Relaxed crystal structures

TiTaSe4 (P2/m), relaxed in rev-vdW-DF2:
{"group": "P2/m", "cell": {"a": 6.068, "b": 3.496, "c": 6.153, "beta": 89.88}, "sites": [["Ti", "1a", 0, 0, 0], ["Ta", "1e", 0.5, 0.5, 0], ["Se", "2m", 0.3303, 0, 0.7366], ["Se", "2n", 0.1634, 0.5, 0.2578]]}

ZrTaS4 (P2/m), relaxed in rev-vdW-DF2:
{"group": "P2/m", "cell": {"a": 6.066, "b": 3.479, "c": 5.853, "beta": 89.64}, "sites": [["Zr", "1a", 0, 0, 0], ["Ta", "1e", 0.5, 0.5, 0], ["S", "2m", 0.3437, 0, 0.7437], ["S", "2n", 0.1774, 0.5, 0.2601]]}

ZrTaS4 (Pmc21), relaxed in rev-vdW-DF2:
{"group": "Pmc2_1", "cell": {"a": 3.479, "b": 6.069, "c": 11.918}, "sites": [["Zr", "2a", 0, 0.3316, 0.25], ["Ta", "2b", 0.5, 0.8317, 0.2498], ["S", "2a", 0, 0.9895, 0.3759], ["S", "2b", 0.5, 0.5106, 0.3777], ["S", "2a", 0, 0.6736, 0.124], ["S", "2b", 0.5, 0.1527, 0.1225]]}

TiTaS4 (Pmc21), relaxed in rev-vdW-DF2:
{"group": "Pmc2_1", "cell": {"a": 3.366, "b": 5.843, "c": 11.834}, "sites": [["Ti", "2a", 0, 0.3289, 0.25], ["Ta", "2b", 0.5, 0.8291, 0.2501], ["S", "2a", 0, -0.0007, 0.3772], ["S", "2b", 0.5, 0.4934, 0.3743], ["S", "2a", 0, 0.6586, 0.1234], ["S", "2b", 0.5, 0.1645, 0.126]]}

TiTaS4 (Cc), relaxed in rev-vdW-DF2:
{"group": "Cc", "cell": {"a": 3.356, "b": 35.284, "c": 11.944, "beta": 90.72}, "sites": [["Ti", "4a", 0, 0.0227, 0.25], ["Ti", "4a", 0.1714, 0.1861, 0.2456], ["Ti", "4a", 0.3378, 0.3539, 0.2472], ["Ta", "4a", 0.5854, 0.1045, 0.2482], ["Ta", "4a", 0.7576, 0.269, 0.2454], ["Ta", "4a", 0.9156, 0.4392, 0.2487], ["S", "4a", 0.5229, 0.0494, 0.3732], ["S", "4a", 0.1011, 0.1331, 0.3738], ["S", "4a", 0.6959, 0.2148, 0.3692], ["S", "4a", 0.272, 0.2988, 0.3698], ["S", "4a", 0.8594, 0.3821, 0.3689], ["S", "4a", 0.4325, 0.4669, 0.3748], ["S", "4a", 0.476, 0.9939, 0.1265], ["S", "4a", 0.0698, 0.0758, 0.1224], ["S", "4a", 0.6487, 0.1593, 0.1226], ["S", "4a", 0.2406, 0.2414, 0.1192], ["S", "4a", 0.815, 0.3262, 0.1252], ["S", "4a", 0.4015, 0.4096, 0.1243]]}

TiTaS4 (Cc), relaxed in r2SCAN:
{"group": "Cc", "cell": {"a": 3.387, "b": 35.606, "c": 12.495, "beta": 89.72}, "sites": [["Ti", "4a", 0, 0.0217, 0.25], ["Ti", "4a", 0.1697, 0.1869, 0.2471], ["Ti", "4a", 0.336, 0.354, 0.248], ["Ta", "4a", 0.5846, 0.1044, 0.2487], ["Ta", "4a", 0.7542, 0.27, 0.2466], ["Ta", "4a", 0.9167, 0.4382, 0.2493], ["S", "4a", 0.518, 0.0492, 0.3655], ["S", "4a", 0.0934, 0.1329, 0.3664], ["S", "4a", 0.6877, 0.2153, 0.3627], ["S", "4a", 0.2624, 0.2989, 0.3643], ["S", "4a", 0.8532, 0.382, 0.3633], ["S", "4a", 0.4262, 0.4662, 0.3675], ["S", "4a", 0.4823, 0.9933, 0.1343], ["S", "4a", 0.0759, 0.0757, 0.1311], ["S", "4a", 0.6519, 0.1593, 0.1316], ["S", "4a", 0.2445, 0.242, 0.1285], ["S", "4a", 0.8182, 0.3262, 0.1325], ["S", "4a", 0.4084, 0.4094, 0.1317]]}

TiTaS4 (C2/c), relaxed in rev-vdW-DF2:
{"group": "C2/c", "cell": {"a": 22.092, "b": 8.918, "c": 12.187, "beta": 93.7}, "sites": [["Ti", "4a", 0, 0, 0], ["Ti", "8f", 0.1003, 0.2957, -0.0001], ["Ti", "8f", 0.1994, 0.597, -0.0008], ["Ta", "4c", 0.25, 0.25, 0], ["Ta", "8f", 0.0489, 0.6462, -0.0006], ["Ta", "8f", 0.1494, 0.943, 0.0001], ["S", "8f", 0.023, 0.2139, 0.1213], ["S", "8f", 0.1223, 0.5123, 0.1203], ["S", "8f", 0.2225, 0.8121, 0.121], ["S", "8f", 0.3227, 0.1156, 0.1219], ["S", "8f", 0.4226, 0.4159, 0.1199], ["S", "8f", 0.971, 0.568, 0.1239], ["S", "8f", 0.0711, 0.8647, 0.1218], ["S", "8f", 0.1718, 0.1648, 0.1225], ["S", "8f", 0.2715, 0.4677, 0.1223], ["S", "8f", 0.3718, 0.7689, 0.1244]]}
